Relaxed surfaces of CdGa2N4Si (R-3)

Miller indices refer to the conventional cell with roughly a = 10.8 Å, c = 24.4 Å. A slab's termination, or an adsorbate's site, needn't be the most stable one. Unless it was free, the lattice is the bulk crystal's, which may come from another functional.

A (0001) slab (12 Cd, 24 Ga, 48 N and 12 Si atoms), relaxed in r2SCAN with the first 42 atoms held:
96
Lattice="10.8142 0 0 -5.4071 9.3654 0 0 0 29.8662" pbc="T T F"
Ga -2.006 3.966 11.995
Ga 2.976 5.645 11.995
Ga -0.97 9.12 11.995
N 2.101 3.872 12.147
N -3.105 5.61 12.147
N 1.004 9.249 12.147
N -1.004 3.238 13.356
N 3.105 6.877 13.356
N -2.101 8.616 13.356
Ga 0.97 3.367 13.508
Ga -2.976 6.842 13.508
Ga 2.006 8.522 13.508
Ga 1.962 0.086 14.42
Ga 9.759 1.657 14.42
Ga 4.5 7.623 14.42
N 8.908 0.021 14.539
N 0.971 1.641 14.539
N 6.342 7.704 14.539
N 1.066 4.168 15.327
N -2.33 6.358 15.327
N 1.264 8.205 15.327
Cd -1.274 4.577 15.366
Cd 2.081 5.973 15.366
Cd -0.807 8.181 15.366
Si 0.837 2.618 16.034
Si -3.559 7.332 16.034
Si 2.722 8.781 16.034
N -0.92 2.505 16.27
N 3.697 7.316 16.27
N -2.778 8.909 16.27
N 8.185 0.456 17.37
N 1.71 2.049 17.37
N 6.327 6.86 17.37
Si 2.685 0.584 17.606
Si 8.966 2.034 17.606
Si 4.57 6.748 17.606
N 4.143 1.161 18.313
Cd 6.214 1.185 18.275
N 7.737 3.007 18.313
Cd 3.326 3.392 18.275
Cd 6.682 4.789 18.275
N 4.341 5.197 18.313
N 8.58 0.173 7.235
N 1.267 1.849 7.235
N 6.375 7.344 7.235
Cd -0.759 1.963 7.343
Cd 4.087 7.727 7.343
Cd -3.328 9.041 7.343
N 3.645 0.993 8.179
Si 7.582 1.077 8.155
Si 2.549 2.261 8.155
N 8.132 2.66 8.179
N 4.445 5.712 8.179
Si 6.09 6.027 8.155
N 6.354 0.64 9.217
N 2.785 3.543 9.217
N 7.083 5.182 9.217
Si 4.595 0.495 9.456
Si 8.088 3.732 9.456
Si 3.538 5.138 9.456
Cd 0.792 4.321 10.141
Cd -2.062 6.519 10.141
Cd 1.269 7.891 10.141
N -1.281 4.327 10.186
N 2.3 6.093 10.186
N -1.019 8.311 10.186
N 4.455 1.478 10.968
N 7.306 3.119 10.968
N 4.46 4.768 10.968
Ga 6.456 1.482 11.107
Ga 3.463 3.033 11.107
Ga 6.302 4.85 11.107
N -0.94 1.672 19.105
N 4.429 7.715 19.105
N -3.489 9.344 19.105
Ga 0.899 1.713 19.212
Ga -4.373 7.73 19.212
Ga 3.474 9.287 19.212
Ga 3.425 0.858 20.155
Ga 8.358 2.537 20.155
Ga 4.438 5.97 20.155
N 7.542 0.753 20.277
N 2.288 2.458 20.277
N 6.391 6.155 20.277
Ga 2.201 3.865 21.409
Ga -3.161 5.527 21.409
Ga 0.96 9.339 21.409
N 4.48 0.11 21.451
N 8.479 3.824 21.451
N 3.263 5.43 21.451
Ga -0.881 4.66 22.279
Ga 1.812 6.272 22.279
Ga -0.931 7.798 22.279
N 0.903 4.602 22.514
N -1.873 6.282 22.514
N 0.97 7.846 22.514

A (01-12) slab (12 Cd, 24 Ga, 48 N and 12 Si atoms), relaxed in r2SCAN:
96
Lattice="10.2566 0 0 0 10.8142 0 0 0 28.2391" pbc="T T F"
N 1.923 9.723 7.078
Cd 2.193 1.037 7.542
N 7.068 6.328 7.715
N 10.193 0.953 7.814
Ga 0.212 9.936 7.814
Ga 7.145 4.438 7.953
N 5.204 4.496 8.032
Si 5.467 6.15 8.213
Cd 2.958 8.853 8.632
Ga 8.168 7.38 8.826
N 3.23 2.345 8.866
N 9.501 8.697 8.851
N 8.137 3.439 9.039
N 4.563 7.148 9.128
Ga 9.514 1.895 9.172
Si 4.384 3.535 9.218
Cd 4.362 0.817 10.28
N 5.569 2.794 10.315
N 9.077 6.326 10.307
Si 7.26 2.683 10.421
Ga 2.115 2.961 10.389
N 0.288 3.099 10.388
N 3.467 4.479 10.429
Ga 9.278 4.486 10.382
Ga 0.175 7.827 10.375
N 6.981 8.021 10.39
Si 5.292 8.134 10.447
N 4.379 9.567 10.429
Cd 8.196 9.994 10.375
N 8.155 1.242 10.523
Ga 3.268 6.313 10.521
N 1.995 7.692 10.601
Si 8.126 7.255 11.516
N 7.944 3.701 11.7
N 4.477 7.313 11.805
Ga 3.124 8.813 11.769
N 3.089 2.095 11.896
Ga 4.432 3.443 11.895
N 9.286 8.473 11.866
Cd 9.47 2.086 12.28
N 7.356 6.336 12.715
Si 7.227 4.582 12.952
Ga 2.313 0.983 13.147
N 5.448 4.434 13.081
Ga 5.378 6.461 13.176
N 2.496 9.82 13.169
Cd 0.083 9.543 13.304
N 0.386 1.056 13.631
N 7.606 4.351 14.608
Cd 7.909 6.678 14.935
Ga 5.679 4.424 15.092
N 5.496 6.401 15.07
Ga 2.614 9.761 15.063
N 2.544 0.973 15.158
Si 0.765 0.825 15.287
N 0.637 9.886 15.524
Cd 8.779 3.321 15.959
Ga 3.56 1.964 16.344
N 4.903 3.312 16.343
N 8.963 7.749 16.373
N 3.515 8.908 16.434
N 0.048 1.706 16.539
Ga 4.868 7.408 16.47
Si 10.122 8.967 16.723
N 5.997 8.529 17.638
N 10.093 4.166 17.716
Ga 4.724 9.908 17.718
N 4.525 0.928 17.81
Si 0.732 2.724 17.818
N 3.613 6.654 17.81
Si 2.7 8.087 17.792
N 1.011 8.2 17.849
Ga 8.971 0.921 17.857
N 7.704 2.308 17.851
Ga 5.877 2.446 17.85
N 2.423 2.613 17.924
Cd 10.053 6.227 17.864
Ga 7.817 8.395 17.864
N 9.171 9.896 17.932
Cd 3.63 4.59 17.959
Si 3.608 1.872 19.022
Ga 8.735 3.512 19.067
N 3.429 9.073 19.111
N 10.112 1.968 19.2
N 4.762 3.062 19.373
N 8.748 7.525 19.388
Ga 10.081 8.841 19.413
Cd 5.034 7.368 19.607
Si 2.525 10.072 20.026
N 2.788 0.911 20.207
Ga 0.847 0.969 20.287
N 8.056 4.454 20.425
Ga 7.78 6.286 20.425
N 0.924 9.893 20.524
Cd 5.799 4.37 20.697
N 6.069 6.498 21.161

A (10-11) slab (12 Cd, 24 Ga, 48 N and 12 Si atoms), relaxed in r2SCAN with the first 49 atoms held:
96
Lattice="10.2566 0 0 -4.5555 9.1894 0 0 0 31.732" pbc="T T F"
N -3.172 7.23 11.455
Si 5.304 7.26 11.644
Si -0.406 1.237 11.661
N 1.287 1.214 11.714
N 4.59 8.797 11.682
Ga 4.737 1.064 11.85
Ga 7.688 2.735 11.866
N 7.051 4.461 11.883
N 6.567 1.108 12.042
N 3.588 2.649 12.205
Cd 4.642 4.432 12.197
N 3.394 0.138 13.026
Si 2.434 1.65 12.997
Ga 7.169 5.969 13.044
Ga 7.865 0.242 13.137
N 9.032 1.903 13.109
N 5.185 6.415 13.201
N 1.661 2.064 14.447
N -2.186 6.576 14.539
Ga -1.018 8.237 14.511
Ga -0.323 2.51 14.604
N 3.452 8.341 14.622
Si 4.412 6.829 14.651
N 3.259 5.829 15.442
Cd 2.205 4.046 15.451
N 0.28 7.37 15.606
N -0.204 4.017 15.765
Ga -0.841 5.744 15.781
Ga 2.11 7.415 15.798
N 5.56 7.265 15.934
Si 1.543 1.218 16.004
Si -3.004 7.242 15.986
N -2.299 8.872 15.966
N -0.238 1.248 16.192
Ga 4.422 8.916 16.31
N 1.926 2.426 17.167
N -2.092 6.406 17.181
Ga -0.005 2.864 17.366
N 3.069 8.113 17.388
Cd 4.399 6.083 17.512
Cd -0.764 8.337 17.576
Cd 3.055 2.968 18.816
Cd -2.108 5.222 18.88
N -0.778 3.192 19.004
Ga 2.296 8.441 19.025
N 4.383 4.899 19.211
N 0.365 8.879 19.225
Ga 8.126 2.389 20.082
N 7.085 0.867 20.199
N -0.057 4.406 7.345
N 2.319 6.083 7.268
Si 1.555 4.584 7.639
Si 1.43 7.416 7.611
N -0.279 7.498 7.574
Ga -1.173 5.885 7.784
N 1.824 8.801 8.45
N 2.647 3.676 8.469
N -2.522 5.121 8.713
Cd 3.857 5.502 8.836
Cd -1.115 3.321 8.86
Ga -0.041 8.872 8.855
Cd 7.636 0.25 9.991
Cd 2.494 2.422 10.097
N 3.722 0.37 10.289
Ga 6.9 5.595 10.256
N 8.933 2.057 10.466
N 4.958 6.05 10.474
Ga -2.182 8.759 11.382
Si 5.315 0.914 20.368
N 4.592 2.438 20.415
N 7 4.028 20.447
Si 5.309 4.058 20.398
Ga 0.186 3.884 20.59
Ga 3.148 5.567 20.605
N 2.468 7.277 20.61
N 2.016 3.959 20.758
N -0.945 5.449 20.922
Cd 0.128 7.208 20.866
N -1.169 2.95 21.779
Si -2.119 4.493 21.762
Ga 2.628 8.765 21.787
N 5.166 0.066 21.948
Ga 3.301 3.124 21.872
N 4.509 4.722 21.865
Si 4.056 0.423 23.121
Ga 9.179 1.685 23.101
N 8.12 0.143 23.219
N 3.244 1.901 23.227
N 7.406 4.947 23.182
Ga 5.611 5.474 23.176
Cd -2.298 6.8 24.08
Ga 4.943 8.449 24.106
Ga 1.904 0.925 24.167
N -1.369 8.671 24.185
N 0.136 0.977 24.346
N 5.67 6.851 24.375

A (12-32) slab (18 Cd, 36 Ga, 72 N and 18 Si atoms), relaxed in r2SCAN with the first 53 atoms held:
144
Lattice="14.9045 0 0 -6.2698 16.2645 0 0 0 24.3561" pbc="T T F"
N 10.072 2.314 10.33
N 5.053 2.434 10.343
Ga 12.082 2.39 10.305
Si 8.18 13.211 10.367
Cd 0.196 6.926 10.59
N 0.588 13.468 10.721
N 7.599 6.564 10.854
N 7.306 0.626 10.964
N 8.047 9.987 11.097
Cd 14.709 0.264 11.228
Ga 2.823 4.801 11.512
N 9.852 4.756 11.475
N 4.832 4.876 11.487
Si 0.454 10.244 11.451
Cd 12.081 5.226 11.685
Cd 6.193 11.45 11.667
Ga 7.758 8.32 11.821
Ga 9.342 11.319 11.792
N -0.869 11.373 11.879
Si 4.83 3.146 11.954
N 8.083 12.84 12.043
Si 8.727 5.878 12.064
Ga 6.07 6.1 12.107
N 0.312 8.671 12.065
N 12.056 2.859 12.233
N 1.81 11.136 12.171
Ga 10.151 2.903 12.272
N 3.145 2.983 12.255
N 1.657 5.993 12.292
N -1.31 6.464 12.369
Ga 0.544 12.707 12.468
Ga 7.303 1.103 12.749
N 9.157 7.346 12.849
N 6.189 7.817 12.926
Ga -2.304 10.907 12.946
N 6.036 2.674 13.047
N 4.701 10.827 12.962
N -4.21 10.951 12.985
Ga 1.776 7.71 13.111
N -0.237 0.971 13.174
N 7.534 5.139 13.153
Si -0.881 7.932 13.153
N 8.715 2.437 13.339
Si 3.016 10.664 13.263
Ga 13.409 2.491 13.425
Ga 0.088 5.49 13.396
Cd 10.67 8.584 13.532
Cd 1.654 2.36 13.551
N 3.014 8.934 13.73
Ga 5.024 9.009 13.705
N -2.005 9.054 13.743
Si 7.392 3.566 13.766
Cd 8.042 13.546 13.989
Cd 7.133 0.045 7.161
N 8.03 8.525 7.34
N 14.712 0.073 7.528
N 7.877 7.475 7.707
N 0.202 3.6 7.994
N -4.221 14.468 8.196
Cd -1.52 4.777 8.347
N 5.569 14.651 8.313
Ga -0.025 1.805 8.455
Si 7.457 3.652 8.526
N 6.236 4.793 8.496
Ga 1.36 4.91 8.544
N 0.312 6.569 8.476
Ga 3.715 14.575 8.526
Cd -2.222 14.995 8.484
Cd 0.528 8.715 8.565
Ga 6.949 15.854 8.607
N 7.351 2.029 8.672
Si -5.379 15.58 8.668
N 8.858 4.541 8.758
N -2.116 12.715 8.942
N 3.922 12.709 8.903
Si 5.549 13.081 8.932
N 2.365 15.68 8.871
N -0.541 16.097 8.972
Ga 7.608 6.015 9.124
Ga -3.927 12.847 9.07
Ga 8.214 10.595 9.246
N 1.323 0.768 9.546
N 11.757 4.256 9.547
Ga 4.736 4.361 9.541
N 13.279 1.257 9.562
N 2.864 4.496 9.553
N 6.812 12.313 9.649
Ga 8.815 1.114 9.735
N 0.513 10.501 9.724
Si 6.145 1.293 9.772
N 8.314 14.787 9.783
Si 10.101 4.064 9.858
N 9.504 12.083 9.942
Cd 2.312 11.906 9.958
Ga -0.791 12.154 10.01
Ga 0.814 15.134 10.032
Cd 2.819 2.02 10.128
N -0.187 3.806 14.024
N 0.562 13.141 14.239
N 0.255 7.239 14.353
N 7.279 0.395 14.525
Cd 7.572 6.733 14.713
Si 14.569 0.708 14.883
N 2.794 11.319 14.897
Ga -4.194 11.373 14.926
N -2.202 11.47 14.927
Cd 4.912 11.934 15.087
Ga 0.833 14.957 15.184
Ga 8.561 1.8 15.261
N 13.243 1.771 15.317
Si -2.196 9.744 15.376
Cd 5.596 2.142 15.525
N 7.354 3.344 15.455
Si 1.731 12.545 15.454
Ga -0.918 12.713 15.516
N 8.159 15.282 15.481
N 1.064 1.457 15.579
N 5.018 9.496 15.65
Ga 3.118 9.491 15.682
N 9.442 12.525 15.721
N 11.05 9.605 15.752
N 6.56 13.045 15.865
Ga -0.475 3.575 15.953
N 2.319 13.991 16.002
Ga 0.296 7.815 16.059
Ga 11.715 1.144 16.154
Ga -5.182 14.307 16.172
N -0.777 14.434 16.18
Si 6.7 14.686 16.221
Si 2.341 0.765 16.301
Ga 7.811 11.654 16.324
N 3.945 1.155 16.389
N 9.937 1.291 16.357
Ga 6.664 9.258 16.395
N -0.971 9.242 16.474
N 0.529 11.762 16.501
N 7.67 7.76 16.596
Cd 9.565 8.498 16.551
Ga -2.013 15.568 16.618
N 1.644 8.996 16.746
Si 0.425 10.17 16.719
N -3.931 15.4 16.836
Cd 3.518 15.421 16.805
N 5.722 15.693 17.001
